Relaxed crystal structures

Mn3GeN (Cmcm), relaxed in r2SCAN:
{"group": "Cmcm", "cell": {"a": 3.076, "b": 10.971, "c": 7.63}, "sites": [["Mn", "4c", 0, 0.9633, 0.25], ["Mn", "8f", 0, 0.63, 0.4508], ["Ge", "4c", 0, 0.2625, 0.25], ["N", "4a", 0, 0, 0]]}

Mn3SnN (Cmcm), relaxed in r2SCAN:
{"group": "Cmcm", "cell": {"a": 3.113, "b": 12.223, "c": 7.684}, "sites": [["Mn", "4c", 0, 0.958, 0.25], ["Mn", "8f", 0, 0.6069, 0.4467], ["Sn", "4c", 0, 0.2544, 0.25], ["N", "4a", 0, 0, 0]]}

Mn6ZnGeN2 (Pmmn), relaxed in r2SCAN:
{"group": "Pmmn", "origin": 2, "cell": {"a": 2.96, "b": 7.786, "c": 10.763}, "sites": [["Mn", "2a", 0.25, 0.25, 0.7185], ["Mn", "2b", 0.25, 0.75, 0.7824], ["Mn", "4e", 0.25, 0.4577, 0.3775], ["Mn", "4e", 0.25, 0.5475, 0.121], ["Ge", "2a", 0.25, 0.25, 0.0131], ["Zn", "2b", 0.25, 0.75, 0.4893], ["N", "4e", 0.25, 0.0017, 0.7493]]}

Mn3ZnN (P21/m), relaxed in r2SCAN:
{"group": "P2_1/m", "cell": {"a": 2.865, "b": 8.187, "c": 5.441, "beta": 104.76}, "sites": [["Mn", "2e", 0.0237, 0.25, 0.0464], ["Mn", "4f", 0.3826, 0.03, 0.7366], ["Zn", "2e", 0.7806, 0.25, 0.487], ["N", "2a", 0, 0, 0]]}

Mn6CuGaN2 (Amm2), relaxed in r2SCAN:
{"group": "Amm2", "cell": {"a": 7.861, "b": 2.912, "c": 10.605}, "sites": [["Mn", "2a", 0, 0, 0.968], ["Mn", "2b", 0.5, 0, 0.0386], ["Mn", "4c", 0.2154, 0, 0.6339], ["Mn", "4c", 0.2957, 0, 0.37], ["Ga", "2a", 0, 0, 0.2572], ["Cu", "2b", 0.5, 0, 0.7469], ["N", "4c", 0.2512, 0, 0.0046]]}

Mn5ZnN2 (Cmmm), relaxed in r2SCAN:
{"group": "Cmmm", "cell": {"a": 4.027, "b": 11.929, "c": 3.983}, "sites": [["Mn", "2c", 0.5, 0, 0.5], ["Mn", "4j", 0, 0.1619, 0.5], ["Mn", "4i", 0, 0.3416, 0], ["Zn", "2a", 0, 0, 0], ["N", "4j", 0, 0.3365, 0.5]]}

Mn5GaN2 (Cmcm), relaxed in r2SCAN:
{"group": "Cmcm", "cell": {"a": 2.94, "b": 10.379, "c": 12.418}, "sites": [["Mn", "4c", 0, 0.275, 0.25], ["Mn", "8f", 0, 0.6725, 0.0683], ["Mn", "8f", 0, 0.9415, 0.1055], ["Ga", "4c", 0, 0.5563, 0.25], ["N", "8f", 0, 0.3084, 0.0926]]}

Mn3TiN3 (P4/mmm), relaxed in r2SCAN:
{"group": "P4/mmm", "cell": {"a": 2.991, "c": 7.983}, "sites": [["Mn", "1a", 0, 0, 0], ["Mn", "2h", 0.5, 0.5, 0.2329], ["Ti", "1b", 0, 0, 0.5], ["N", "2g", 0, 0, 0.239], ["N", "1d", 0.5, 0.5, 0.5]]}

CoMn4FeN4 (Cmmm), relaxed in r2SCAN:
{"group": "Cmmm", "cell": {"a": 4.162, "b": 11.733, "c": 4.164}, "sites": [["Fe", "2a", 0, 0, 0], ["Co", "2c", 0.5, 0, 0.5], ["Mn", "4i", 0, 0.338, 0], ["Mn", "4j", 0, 0.162, 0.5], ["N", "4i", 0, 0.1585, 0], ["N", "4j", 0, 0.3439, 0.5]]}
